Relaxed structures: I4/mcm V5Si3(100) on Fm-3m Cu(100)

2 cells of V5Si3(100) on 13 of Cu(100), with [001] along [015]; the film is strained by −2.6% and −3.0% in the plane and +1.6% along its normal. The learned potential PET-MAD placed the film on the substrate, for up to three pairs of terminations. DFT then relaxed up to 6 Å on each side of the interface, with the rest of the substrate held and the rest of the film rigid, and the same atoms of each slab alone.

The interface (91 Cu, 36 Si and 60 V atoms), relaxed in r2SCAN+rVV10:
187
Lattice="-7.5718 -5.0479 0 5.0479 -7.5718 0 0 0 40.32" pbc="T T F"
Cu -2.524 -10.097 7.371
Cu 0 -10.097 7.371
Cu -5.048 -7.573 7.371
Cu -2.524 -7.573 7.371
Cu 0 -7.573 7.371
Cu 2.524 -7.573 7.371
Cu -5.048 -5.049 7.371
Cu -2.524 -5.049 7.371
Cu 0 -5.049 7.371
Cu 2.524 -5.049 7.371
Cu -2.524 -2.525 7.371
Cu 0 -2.525 7.371
Cu 0 -0.001 7.371
Cu -1.263 -11.359 9.089
Cu -3.787 -8.835 9.089
Cu -1.263 -8.835 9.089
Cu 1.261 -8.835 9.089
Cu -6.31 -6.311 9.089
Cu -3.787 -6.311 9.089
Cu -1.263 -6.311 9.089
Cu 1.261 -6.311 9.089
Cu 3.785 -6.311 9.089
Cu -3.787 -3.787 9.089
Cu -1.263 -3.787 9.089
Cu 1.261 -3.787 9.089
Cu -1.263 -1.263 9.089
Cu -2.523 -10.095 10.867
Cu 0.001 -10.095 10.867
Cu -5.047 -7.571 10.867
Cu -2.523 -7.571 10.867
Cu 0.001 -7.571 10.867
Cu 2.525 -7.571 10.867
Cu -7.571 -5.047 10.867
Cu -5.047 -5.047 10.867
Cu -2.523 -5.047 10.867
Cu 0.001 -5.047 10.867
Cu 2.525 -5.047 10.867
Cu -2.523 -2.523 10.867
Cu 0.001 -2.523 10.867
Cu -1.262 -11.358 12.621
Cu -3.786 -8.834 12.621
Cu -1.262 -8.834 12.621
Cu 1.262 -8.834 12.621
Cu -6.31 -6.31 12.621
Cu -3.786 -6.31 12.621
Cu -1.262 -6.31 12.621
Cu 1.262 -6.31 12.621
Cu 3.786 -6.31 12.621
Cu -3.786 -3.786 12.621
Cu -1.262 -3.786 12.621
Cu 1.262 -3.786 12.621
Cu -1.262 -1.262 12.621
Cu 2.468 -7.543 14.347
Cu 0.058 -2.562 14.343
Cu -2.585 -10.054 14.369
Cu 0.014 -10.078 14.418
Cu -5.031 -7.631 14.439
Cu -2.518 -7.578 14.45
Cu -0.003 -7.537 14.429
Cu -5.074 -5.054 14.404
Cu -2.454 -5.09 14.358
Cu 0.088 -5.077 14.423
Cu 2.468 -5.02 14.449
Cu -2.524 -2.521 14.354
Cu -0.002 -0.015 14.364
Cu 3.664 -6.345 16.023
Cu -3.632 -3.864 16.043
Cu -1.114 -3.785 16.026
Cu -1.273 -1.291 16.002
Cu -1.414 -11.274 16.066
Cu -1.26 -8.861 16.143
Cu -6.363 -6.462 16.148
Cu -3.806 -6.272 16.087
Cu 1.325 -8.695 16.168
Cu -1.133 -6.212 16.238
Cu -3.818 -8.952 16.344
Cu 1.336 -3.828 16.656
Cu 1.254 -6.287 16.771
Cu 0.295 -10.198 17.637
Cu -2.501 -7.447 17.62
Cu -5.311 -4.973 17.62
Cu 4.79 -7.59 17.672
Cu -2.229 -2.628 17.708
Cu -0.226 -7.919 18.132
Cu -4.775 -7.243 18.13
Cu 3.208 -5.615 18.218
Cu -0.517 -4.628 18.188
Cu 2.325 -8.04 18.494
Cu 0.304 -2.185 18.471
Cu -3.175 -4.629 18.587
Cu -1.756 -10.746 18.666
V -2.972 -8.861 19.622
V 0.898 -6.306 19.641
V 1.834 -3.905 19.615
V -1.839 -6.379 19.688
V 0.743 -10.213 20.016
V -5.568 -5.062 20.031
V 4.449 -7.694 20.075
V -1.736 -2.536 20.077
Si -0.607 -8.282 20.502
Si -4.215 -6.993 20.49
Si 3.17 -5.709 20.559
Si -0.419 -4.487 20.56
V -1.966 -10.354 21.32
V 1.844 -7.835 21.301
V -2.874 -4.902 21.316
V 0.901 -2.378 21.289
V -4.314 -8.869 22.12
V -2.413 -7.635 22.093
V -0.518 -6.388 22.122
Si -6.834 -5.108 22.105
V 1.372 -5.109 22.134
Si -4.942 -3.845 22.071
Si -3.052 -2.583 22.111
Si -1.154 -1.327 22.113
V -0.081 -9.088 22.829
V 3.708 -6.561 22.838
V -4.753 -6.18 22.82
V -0.97 -3.658 22.843
Si -2.518 -9.528 23.661
Si 1.276 -7.014 23.665
Si -2.316 -5.737 23.659
Si 1.462 -3.202 23.663
V -1.207 -11.489 24.197
V 2.577 -8.967 24.214
V -3.627 -3.777 24.199
V 0.164 -1.247 24.211
V -3.737 -7.703 24.729
V -1.096 -7.562 24.731
V 0.051 -5.183 24.731
V 2.688 -5.032 24.729
Si 0.214 -9.529 25.258
Si 4 -7.005 25.258
Si -5.047 -5.736 25.258
Si -1.261 -3.212 25.258
V -2.222 -9.974 26.133
V 1.564 -7.45 26.133
V -2.611 -5.29 26.133
V 1.175 -2.766 26.133
Si -4.31 -8.894 26.842
Si -2.416 -7.633 26.841
Si -0.524 -6.37 26.842
V -6.833 -5.106 26.842
Si 1.37 -5.109 26.841
V -4.939 -3.846 26.841
V -3.047 -2.582 26.842
V -1.153 -1.321 26.841
V -0.328 -8.711 27.551
V -4.503 -6.551 27.551
V 3.458 -6.187 27.551
V -0.717 -4.027 27.551
Si -1.667 -10.805 28.395
Si 2.119 -8.281 28.395
Si -3.164 -4.457 28.394
Si 0.622 -1.934 28.394
V -2.977 -8.839 28.937
V -1.852 -6.423 28.938
V 0.809 -6.315 28.937
V 1.934 -3.899 28.938
V 0.693 -10.24 29.535
V 4.479 -7.716 29.535
V -5.522 -5.021 29.535
V -1.736 -2.497 29.535
Si -0.635 -8.252 29.983
Si -4.195 -7.011 29.985
Si 3.151 -5.728 29.983
Si -0.409 -4.487 29.985
V -1.935 -10.403 30.759
V 1.85 -7.879 30.759
V -2.893 -4.861 30.756
V 0.893 -2.337 30.756
V -4.31 -8.894 31.578
V -2.412 -7.626 31.578
V -0.524 -6.37 31.578
V 1.374 -5.102 31.578
Si -6.83 -5.108 31.758
Si -4.937 -3.845 31.753
Si -3.044 -2.584 31.758
Si -1.151 -1.321 31.753
V -0.143 -8.986 32.281
V 3.643 -6.462 32.281
V -4.681 -6.273 32.285
V -0.895 -3.749 32.285
Si -2.428 -9.661 33.04
Si 1.358 -7.137 33.04
Si -2.401 -5.593 33.042
Si 1.385 -3.069 33.042

The strained slab of I4/mcm V5Si3(100) alone (36 Si and 60 V atoms), relaxed in r2SCAN+rVV10:
96
Lattice="-7.5718 -5.0479 0 5.0479 -7.5718 0 0 0 26.88" pbc="T T F"
V -2.911 -8.932 6.755
V -1.893 -6.358 6.755
V 0.875 -6.408 6.755
V 1.893 -3.834 6.755
V 0.697 -10.243 7.217
V 4.483 -7.72 7.217
V -5.501 -5.047 7.217
V -1.715 -2.523 7.217
Si -0.616 -8.272 7.504
Si -4.187 -7.018 7.504
Si 3.17 -5.749 7.505
Si -0.401 -4.494 7.504
V -1.951 -10.372 8.344
V 1.835 -7.848 8.344
V -2.853 -4.918 8.344
V 0.933 -2.394 8.344
V -4.295 -8.907 9.158
V -2.402 -7.645 9.158
V -0.509 -6.383 9.158
Si -6.819 -5.121 9.209
V 1.384 -5.121 9.158
Si -4.926 -3.859 9.21
Si -3.033 -2.597 9.209
Si -1.14 -1.335 9.21
V -0.08 -9.077 9.882
V 3.706 -6.553 9.882
V -4.723 -6.214 9.882
V -0.937 -3.69 9.882
Si -2.506 -9.54 10.716
Si 1.28 -7.016 10.716
Si -2.298 -5.75 10.717
Si 1.488 -3.226 10.717
V -1.202 -11.496 11.291
V 2.584 -8.972 11.292
V -3.602 -3.794 11.291
V 0.184 -1.27 11.291
V -3.722 -7.716 11.799
V -1.082 -7.574 11.8
V 0.064 -5.192 11.799
V 2.704 -5.051 11.8
Si 0.228 -9.542 12.323
Si 4.014 -7.018 12.323
Si -5.032 -5.749 12.322
Si -1.246 -3.225 12.322
V -2.208 -9.987 13.197
V 1.578 -7.463 13.197
V -2.597 -5.303 13.197
V 1.189 -2.779 13.197
Si -4.296 -8.907 13.907
Si -2.402 -7.646 13.906
Si -0.51 -6.383 13.907
V -6.818 -5.119 13.907
Si 1.384 -5.122 13.906
V -4.925 -3.859 13.906
V -3.033 -2.595 13.907
V -1.139 -1.335 13.906
V -0.314 -8.724 14.616
V -4.489 -6.564 14.615
V 3.472 -6.201 14.616
V -0.703 -4.04 14.615
Si -1.652 -10.818 15.46
Si 2.134 -8.294 15.46
Si -3.15 -4.471 15.459
Si 0.636 -1.947 15.459
V -2.963 -8.852 16.002
V -1.838 -6.436 16.003
V 0.823 -6.328 16.002
V 1.948 -3.912 16.003
V 0.707 -10.253 16.6
V 4.493 -7.729 16.6
V -5.507 -5.035 16.6
V -1.722 -2.51 16.6
Si -0.62 -8.265 17.048
Si -4.181 -7.024 17.05
Si 3.166 -5.741 17.048
Si -0.395 -4.5 17.05
V -1.921 -10.416 17.823
V 1.865 -7.892 17.823
V -2.879 -4.874 17.821
V 0.907 -2.35 17.821
V -4.296 -8.907 18.642
V -2.398 -7.639 18.643
V -0.51 -6.383 18.642
V 1.388 -5.115 18.643
Si -6.816 -5.121 18.823
Si -4.922 -3.858 18.818
Si -3.03 -2.597 18.823
Si -1.137 -1.334 18.818
V -0.129 -8.999 19.346
V 3.657 -6.475 19.346
V -4.667 -6.286 19.349
V -0.881 -3.762 19.349
Si -2.414 -9.674 20.105
Si 1.372 -7.15 20.105
Si -2.387 -5.606 20.107
Si 1.399 -3.082 20.107

The interface (91 Cu, 36 Si and 60 V atoms), relaxed in r2SCAN+rVV10:
187
Lattice="-7.5718 -5.0479 0 5.0479 -7.5718 0 0 0 38.4" pbc="T T F"
Cu -2.524 -10.097 6.579
Cu 0 -10.097 6.579
Cu -5.048 -7.573 6.579
Cu -2.524 -7.573 6.579
Cu 0 -7.573 6.579
Cu 2.524 -7.573 6.579
Cu -5.048 -5.049 6.579
Cu -2.524 -5.049 6.579
Cu 0 -5.049 6.579
Cu 2.524 -5.049 6.579
Cu -2.524 -2.525 6.579
Cu 0 -2.525 6.579
Cu 0 -0.001 6.579
Cu -1.263 -11.359 8.297
Cu -3.787 -8.835 8.297
Cu -1.263 -8.835 8.297
Cu 1.261 -8.835 8.297
Cu -6.31 -6.311 8.297
Cu -3.787 -6.311 8.297
Cu -1.263 -6.311 8.297
Cu 1.261 -6.311 8.297
Cu 3.785 -6.311 8.297
Cu -3.787 -3.787 8.297
Cu -1.263 -3.787 8.297
Cu 1.261 -3.787 8.297
Cu -1.263 -1.263 8.297
Cu -2.523 -10.095 10.075
Cu 0.001 -10.095 10.075
Cu -5.047 -7.571 10.075
Cu -2.523 -7.571 10.075
Cu 0.001 -7.571 10.075
Cu 2.525 -7.571 10.075
Cu -7.571 -5.047 10.075
Cu -5.047 -5.047 10.075
Cu -2.523 -5.047 10.075
Cu 0.001 -5.047 10.075
Cu 2.525 -5.047 10.075
Cu -2.523 -2.523 10.075
Cu 0.001 -2.523 10.075
Cu -1.262 -11.358 11.828
Cu -3.786 -8.834 11.828
Cu -1.262 -8.834 11.828
Cu 1.262 -8.834 11.828
Cu -6.31 -6.31 11.828
Cu -3.786 -6.31 11.828
Cu -1.262 -6.31 11.828
Cu 1.262 -6.31 11.828
Cu 3.786 -6.31 11.828
Cu -3.786 -3.786 11.828
Cu -1.262 -3.786 11.828
Cu 1.262 -3.786 11.828
Cu -1.262 -1.262 11.828
Cu -2.604 -10.184 13.539
Cu 0.084 -10.137 13.54
Cu -2.548 -7.512 13.497
Cu -5.112 -7.565 13.574
Cu 0.082 -7.497 13.604
Cu -5.04 -5.067 13.635
Cu 2.466 -5.106 13.641
Cu -2.498 -4.982 13.627
Cu -0.001 -5.031 13.645
Cu -2.471 -2.482 13.643
Cu -0.019 -2.534 13.625
Cu -0.015 -0.05 13.64
Cu 2.548 -7.568 13.675
Cu -1.298 -8.865 14.916
Cu -3.858 -8.785 15.213
Cu -1.226 -11.343 15.328
Cu -3.704 -6.364 15.271
Cu 1.282 -8.836 15.423
Cu -6.404 -6.383 15.412
Cu -1.263 -6.259 15.392
Cu 3.829 -6.328 15.446
Cu 1.241 -3.836 15.424
Cu -3.734 -3.697 15.389
Cu -1.174 -3.691 15.485
Cu 1.226 -6.37 15.611
Cu -1.269 -1.257 15.581
Cu -2.418 -9.663 16.79
Cu -0.502 -8.028 16.826
Cu -4.935 -5.222 16.84
Cu -5.04 -7.625 17.123
Cu 2.577 -5.018 17.144
Cu -2.399 -4.868 17.101
Cu -2.713 -7.218 17.44
Cu -0.25 -10.35 17.546
Cu 2.988 -7.513 17.51
Cu -7.175 -4.783 17.465
Cu -2.808 -2.377 17.477
Cu -0.308 -5.983 17.941
Cu 0.531 -3.717 17.924
Si -0.6 -1.761 18.31
Si 0.916 -8.069 18.515
Si -3.149 -10.544 18.64
Si -4.089 -4.413 18.681
V -1.493 -8.636 19.276
V -5.76 -6.318 19.27
V -1.858 -3.782 19.417
V 2.192 -6.095 19.459
Si -3.627 -7.48 19.776
Si 2.073 -3.689 19.824
Si -1.766 -6.197 19.874
V -1.112 -11.268 20.026
Si 0.158 -4.946 20.021
V 0.797 -9.996 20.099
V 2.692 -8.748 20.078
V 4.56 -7.494 20.06
V 0.01 -2.618 20.714
V -3.477 -9.742 20.848
V 0.286 -7.264 20.788
V -3.801 -5.216 20.87
Si -1.023 -9.382 21.611
Si -6.255 -5.58 21.605
Si 2.79 -6.861 21.665
Si -2.462 -3.056 21.661
V -4.931 -7.566 22.065
V -2.334 -7.388 22.063
V -1.164 -5.042 22.116
V 1.492 -4.862 22.11
V -2.427 -11.33 22.667
V 1.347 -8.808 22.67
V -4.832 -3.623 22.664
V -1.029 -1.099 22.672
Si -3.74 -9.354 23.224
Si 0.051 -6.832 23.204
Si -3.511 -5.596 23.231
Si 0.269 -3.069 23.181
V -1.298 -8.92 24.074
V 2.488 -6.396 24.074
V -5.957 -6.032 24.074
V -2.171 -3.508 24.074
Si -1.103 -11.262 24.783
Si 0.789 -9.999 24.783
Si 2.683 -8.738 24.783
V -3.626 -7.475 24.783
Si 4.575 -7.475 24.783
V -1.734 -6.212 24.784
V 0.16 -4.951 24.783
V 2.052 -3.688 24.784
V -3.19 -10.181 25.492
V 0.596 -7.657 25.492
V -4.063 -4.769 25.492
V -0.277 -2.245 25.492
Si -1.839 -8.102 26.367
Si -5.411 -6.847 26.367
Si 1.947 -5.578 26.367
Si -1.625 -4.323 26.367
V -0.535 -10.062 26.891
V 3.251 -7.538 26.891
V -6.719 -4.888 26.892
V -2.933 -2.364 26.892
V -4.187 -8.681 27.364
V -3.062 -6.266 27.365
V -0.401 -6.157 27.364
V 0.724 -3.742 27.365
Si -2.89 -10.636 27.964
Si 0.896 -8.112 27.964
Si -4.368 -4.316 27.965
Si -0.582 -1.792 27.965
V -1.521 -8.584 28.786
V -5.731 -6.371 28.786
V 2.264 -6.06 28.786
V -1.945 -3.848 28.786
Si -3.626 -7.476 29.43
Si -1.733 -6.216 29.433
Si 0.16 -4.952 29.43
Si 2.053 -3.692 29.433
V -1.105 -11.261 29.549
V 2.681 -8.737 29.549
V 0.791 -10.001 29.55
V 4.577 -7.477 29.55
V -3.453 -9.786 30.315
V 0.333 -7.263 30.315
V -3.799 -5.167 30.313
V -0.013 -2.643 30.313
Si -1.012 -9.345 31.156
Si 2.774 -6.821 31.156
Si -6.237 -5.608 31.156
Si -2.451 -3.084 31.156
V -4.912 -7.595 31.448
V -2.34 -7.364 31.447
V -1.126 -5.071 31.448
V 1.446 -4.84 31.447
V -2.482 -11.241 31.916
V 1.304 -8.717 31.916
V -4.767 -3.709 31.916
V -0.981 -1.185 31.916

The strained slab of I4/mcm V5Si3(100) alone (36 Si and 60 V atoms), relaxed in r2SCAN+rVV10:
96
Lattice="-7.5718 -5.0479 0 5.0479 -7.5718 0 0 0 26.88" pbc="T T F"
Si -3.004 -10.471 6.748
Si 0.782 -7.947 6.748
Si -4.262 -4.483 6.749
Si -0.476 -1.959 6.749
V -1.491 -8.638 7.526
V -5.773 -6.317 7.526
V 2.295 -6.114 7.526
V -1.987 -3.794 7.526
Si -3.632 -7.478 8.015
Si -1.74 -6.216 8.016
Si 0.153 -4.954 8.015
Si 2.046 -3.692 8.016
V -1.11 -11.264 8.179
V 0.785 -10.001 8.178
V 2.676 -8.74 8.179
V 4.571 -7.477 8.178
V -3.494 -9.737 9.038
V 0.292 -7.213 9.038
V -3.772 -5.219 9.038
V 0.014 -2.695 9.038
Si -0.994 -9.385 9.801
Si 2.792 -6.861 9.801
Si -6.271 -5.572 9.801
Si -2.485 -3.048 9.801
V -4.94 -7.566 10.264
V -2.325 -7.39 10.263
V -1.155 -5.042 10.264
V 1.461 -4.866 10.263
V -2.443 -11.314 10.856
V 1.343 -8.79 10.856
V -4.823 -3.642 10.856
V -1.037 -1.118 10.856
Si -3.751 -9.352 11.412
Si 0.035 -6.828 11.412
Si -3.515 -5.604 11.412
Si 0.271 -3.08 11.412
V -1.304 -8.922 12.265
V 2.482 -6.398 12.265
V -5.963 -6.035 12.265
V -2.177 -3.511 12.265
Si -1.109 -11.265 12.973
Si 0.783 -10.002 12.974
Si 2.677 -8.741 12.973
V -3.632 -7.478 12.974
Si 4.569 -7.478 12.974
V -1.74 -6.215 12.975
V 0.154 -4.954 12.974
V 2.046 -3.691 12.975
V -3.196 -10.183 13.683
V 0.59 -7.659 13.683
V -4.069 -4.772 13.683
V -0.283 -2.248 13.683
Si -1.845 -8.105 14.558
Si -5.417 -6.849 14.558
Si 1.941 -5.581 14.558
Si -1.631 -4.325 14.558
V -0.54 -10.065 15.082
V 3.245 -7.541 15.082
V -6.725 -4.89 15.083
V -2.939 -2.366 15.083
V -4.193 -8.684 15.555
V -3.068 -6.269 15.556
V -0.407 -6.16 15.555
V 0.718 -3.745 15.556
Si -2.896 -10.638 16.155
Si 0.89 -8.114 16.155
Si -4.374 -4.319 16.155
Si -0.588 -1.795 16.155
V -1.527 -8.587 16.977
V -5.737 -6.374 16.977
V 2.259 -6.063 16.977
V -1.951 -3.85 16.977
Si -3.631 -7.479 17.62
Si -1.738 -6.218 17.623
Si 0.155 -4.955 17.62
Si 2.047 -3.694 17.623
V -1.111 -11.264 17.74
V 0.785 -10.004 17.741
V 2.675 -8.74 17.74
V 4.571 -7.48 17.741
V -3.459 -9.789 18.506
V 0.327 -7.265 18.506
V -3.805 -5.169 18.504
V -0.019 -2.645 18.504
Si -1.018 -9.348 19.347
Si 2.768 -6.824 19.347
Si -6.243 -5.611 19.347
Si -2.457 -3.087 19.347
V -4.917 -7.598 19.639
V -2.346 -7.367 19.638
V -1.131 -5.074 19.639
V 1.44 -4.843 19.638
V -2.488 -11.244 20.107
V 1.298 -8.72 20.107
V -4.773 -3.712 20.107
V -0.987 -1.188 20.107

The interface (91 Cu, 36 Si and 60 V atoms), relaxed in r2SCAN+rVV10:
187
Lattice="-7.5718 -5.0479 0 5.0479 -7.5718 0 0 0 40.32" pbc="T T F"
Cu -2.524 -10.097 7.194
Cu 0 -10.097 7.194
Cu -5.048 -7.573 7.194
Cu -2.524 -7.573 7.194
Cu 0 -7.573 7.194
Cu 2.524 -7.573 7.194
Cu -5.048 -5.049 7.194
Cu -2.524 -5.049 7.194
Cu 0 -5.049 7.194
Cu 2.524 -5.049 7.194
Cu -2.524 -2.525 7.194
Cu 0 -2.525 7.194
Cu 0 -0.001 7.194
Cu -1.263 -11.359 8.912
Cu -3.787 -8.835 8.912
Cu -1.263 -8.835 8.912
Cu 1.261 -8.835 8.912
Cu -6.31 -6.311 8.912
Cu -3.787 -6.311 8.912
Cu -1.263 -6.311 8.912
Cu 1.261 -6.311 8.912
Cu 3.785 -6.311 8.912
Cu -3.787 -3.787 8.912
Cu -1.263 -3.787 8.912
Cu 1.261 -3.787 8.912
Cu -1.263 -1.263 8.912
Cu -2.523 -10.095 10.69
Cu 0.001 -10.095 10.69
Cu -5.047 -7.571 10.69
Cu -2.523 -7.571 10.69
Cu 0.001 -7.571 10.69
Cu 2.525 -7.571 10.69
Cu -7.571 -5.047 10.69
Cu -5.047 -5.047 10.69
Cu -2.523 -5.047 10.69
Cu 0.001 -5.047 10.69
Cu 2.525 -5.047 10.69
Cu -2.523 -2.523 10.69
Cu 0.001 -2.523 10.69
Cu -1.262 -11.358 12.443
Cu -3.786 -8.834 12.443
Cu -1.262 -8.834 12.443
Cu 1.262 -8.834 12.443
Cu -6.31 -6.31 12.443
Cu -3.786 -6.31 12.443
Cu -1.262 -6.31 12.443
Cu 1.262 -6.31 12.443
Cu 3.786 -6.31 12.443
Cu -3.786 -3.786 12.443
Cu -1.262 -3.786 12.443
Cu 1.262 -3.786 12.443
Cu -1.262 -1.262 12.443
Cu 0.014 -5.109 14.109
Cu 2.513 -4.989 14.11
Cu -2.488 -12.584 14.229
Cu -2.494 -10.063 14.232
Cu -2.523 -7.573 14.203
Cu -0.026 -7.647 14.233
Cu 2.484 -7.567 14.166
Cu -5.019 -7.498 14.233
Cu -2.553 -5.082 14.231
Cu -2.56 -2.561 14.229
Cu 0.04 -2.528 14.165
Cu 0.004 -10.109 14.381
Cu -5.051 -5.036 14.382
Cu 3.602 -6.143 15.815
Cu -1.076 -3.955 15.81
Cu -1.263 -1.262 15.793
Cu 1.158 -6.258 15.889
Cu 1.369 -3.836 15.884
Cu -3.821 -8.767 16.021
Cu -1.223 -6.38 16.017
Cu -1.404 -8.754 16.111
Cu 1.402 -8.683 16.144
Cu -6.452 -6.463 16.142
Cu -3.638 -6.393 16.111
Cu -1.404 -11.334 16.154
Cu -3.64 -3.812 16.156
Cu 4.417 -7.376 17.508
Cu -1.882 -2.726 17.506
Cu -0.008 -9.907 17.578
Cu -5.039 -5.244 17.573
Cu -3.015 -9.931 17.947
Cu -2.008 -5.216 17.948
Cu -5.028 -7.69 17.987
Cu -0.022 -7.461 17.988
Cu 2.167 -6.445 17.966
Cu 0.362 -3.671 17.962
Cu -2.529 -7.567 18.446
V 2.293 -8.767 18.984
V 0.24 -1.344 18.982
V -1.326 -11.437 19.066
V -3.712 -3.723 19.063
Cu -0.007 -5.436 19.436
Cu 2.549 -4.673 19.43
Si 3.848 -6.871 19.773
Si -1.313 -3.242 19.771
Si -0.031 -9.329 19.873
Si -5.004 -5.833 19.869
V -2.342 -9.972 20.749
V 1.479 -7.416 20.734
V -2.691 -5.191 20.747
V 1.06 -2.699 20.731
Si -2.517 -7.582 21.067
Si -4.406 -8.791 21.427
Si -0.627 -6.371 21.428
V -6.922 -5.064 21.411
Si 1.27 -5.058 21.414
V -5.04 -3.796 21.445
V -3.16 -2.528 21.412
V -1.255 -1.272 21.398
V -0.482 -8.652 22.201
V -4.551 -6.511 22.2
V 3.349 -6.114 22.165
V -0.809 -4.001 22.163
Si -1.788 -10.76 23.019
Si 2.008 -8.225 23.009
Si -3.244 -4.404 23.019
Si 0.531 -1.891 23.008
V -3.057 -8.739 23.497
V -1.976 -6.425 23.497
V 0.703 -6.245 23.541
V 1.837 -3.87 23.541
V 0.572 -10.173 24.077
V 4.36 -7.655 24.069
V -5.605 -4.991 24.077
V -1.821 -2.461 24.069
Si -0.73 -8.194 24.605
Si -4.303 -6.97 24.604
Si 3.066 -5.669 24.591
Si -0.527 -4.447 24.59
V -2.08 -10.288 25.47
V 1.706 -7.764 25.47
V -2.953 -4.877 25.469
V 0.833 -2.353 25.469
V -4.408 -8.844 26.178
V -2.516 -7.58 26.179
V -0.622 -6.32 26.178
Si -6.933 -5.059 26.178
V 1.27 -5.057 26.179
Si -5.041 -3.796 26.179
Si -3.147 -2.535 26.178
Si -1.255 -1.272 26.179
V -0.186 -9.025 26.887
V 3.6 -6.501 26.887
V -4.845 -6.138 26.887
V -1.059 -3.614 26.887
Si -2.633 -9.458 27.749
Si 1.153 -6.934 27.749
Si -2.399 -5.705 27.75
Si 1.387 -3.181 27.75
V -1.32 -11.422 28.264
V 2.466 -8.898 28.264
V -3.71 -3.74 28.265
V 0.076 -1.216 28.265
V -3.826 -7.665 28.873
V -1.205 -7.497 28.872
V -0.04 -5.141 28.873
V 2.581 -4.973 28.872
Si 0.126 -9.489 29.299
Si 3.912 -6.965 29.299
Si -5.156 -5.672 29.299
Si -1.37 -3.148 29.299
V -2.336 -9.895 30.152
V 1.45 -7.371 30.152
V -2.691 -5.267 30.155
V 1.095 -2.744 30.155
V -6.933 -5.057 30.912
V -5.041 -3.795 30.91
V -3.147 -2.533 30.912
V -1.255 -1.271 30.91
Si -4.407 -8.846 31.096
Si -2.515 -7.581 31.099
Si -0.621 -6.322 31.096
Si 1.27 -5.057 31.099
V -0.378 -8.738 31.562
V -4.651 -6.429 31.562
V 3.408 -6.214 31.562
V -0.865 -3.905 31.562
Si -1.877 -10.592 32.522
Si 1.909 -8.068 32.522
Si -3.155 -4.569 32.52
Si 0.631 -2.045 32.52
V 0.554 -10.137 33.228
V 4.34 -7.613 33.228
V -5.587 -5.022 33.228
V -1.801 -2.498 33.228

The strained slab of I4/mcm V5Si3(100) alone (36 Si and 60 V atoms), relaxed in r2SCAN+rVV10:
96
Lattice="-7.5718 -5.0479 0 5.0479 -7.5718 0 0 0 28" pbc="T T F"
V -1.343 -11.393 6.896
V 2.443 -8.869 6.896
V -3.685 -3.777 6.896
V 0.101 -1.253 6.896
Si 0.056 -9.389 7.657
Si 3.842 -6.865 7.657
Si -5.084 -5.781 7.657
Si -1.298 -3.257 7.657
V -2.258 -10.02 8.609
V 1.528 -7.496 8.609
V -2.77 -5.15 8.609
V 1.016 -2.626 8.609
Si -4.407 -8.847 8.998
Si -2.514 -7.585 8.998
Si -0.621 -6.323 8.998
Si 1.272 -5.061 8.998
V -6.931 -5.061 9.292
V -5.038 -3.799 9.292
V -3.145 -2.537 9.292
V -1.252 -1.275 9.292
V -0.454 -8.625 9.99
V -4.574 -6.545 9.99
V 3.332 -6.101 9.99
V -0.788 -4.021 9.99
Si -1.772 -10.749 10.872
Si 2.014 -8.225 10.872
Si -3.256 -4.422 10.872
Si 0.53 -1.898 10.872
V -3.103 -8.753 11.269
V -1.925 -6.418 11.269
V 0.683 -6.229 11.269
V 1.861 -3.894 11.269
V 0.578 -10.173 11.902
V 4.364 -7.649 11.902
V -5.606 -4.997 11.902
V -1.821 -2.473 11.902
Si -0.738 -8.2 12.404
Si -4.291 -6.971 12.404
Si 3.048 -5.676 12.404
Si -0.505 -4.447 12.404
V -2.078 -10.291 13.291
V 1.708 -7.768 13.291
V -2.951 -4.88 13.291
V 0.835 -2.356 13.291
V -4.406 -8.847 14
V -2.514 -7.584 14.001
V -0.62 -6.323 14
Si -6.931 -5.062 14
V 1.272 -5.06 14.001
Si -5.039 -3.799 14.001
Si -3.145 -2.538 14
Si -1.253 -1.275 14.001
V -0.184 -9.029 14.709
V 3.602 -6.505 14.709
V -4.843 -6.141 14.709
V -1.057 -3.617 14.709
Si -2.631 -9.461 15.571
Si 1.155 -6.937 15.571
Si -2.397 -5.708 15.572
Si 1.389 -3.184 15.572
V -1.318 -11.425 16.086
V 2.468 -8.901 16.086
V -3.708 -3.743 16.087
V 0.078 -1.219 16.087
V -3.823 -7.668 16.695
V -1.203 -7.5 16.694
V -0.037 -5.144 16.695
V 2.583 -4.976 16.694
Si 0.128 -9.492 17.121
Si 3.914 -6.968 17.121
Si -5.154 -5.676 17.121
Si -1.368 -3.152 17.121
V -2.333 -9.899 17.974
V 1.452 -7.375 17.974
V -2.688 -5.271 17.977
V 1.098 -2.747 17.977
V -6.931 -5.061 18.734
V -5.039 -3.798 18.732
V -3.145 -2.537 18.734
V -1.253 -1.274 18.732
Si -4.405 -8.85 18.918
Si -2.513 -7.585 18.921
Si -0.619 -6.326 18.918
Si 1.273 -5.061 18.921
V -0.376 -8.742 19.384
V -4.649 -6.433 19.384
V 3.41 -6.218 19.384
V -0.863 -3.909 19.384
Si -1.875 -10.595 20.344
Si 1.911 -8.071 20.344
Si -3.153 -4.572 20.342
Si 0.633 -2.048 20.342
V 0.557 -10.14 21.05
V 4.343 -7.616 21.05
V -5.584 -5.026 21.05
V -1.798 -2.502 21.05
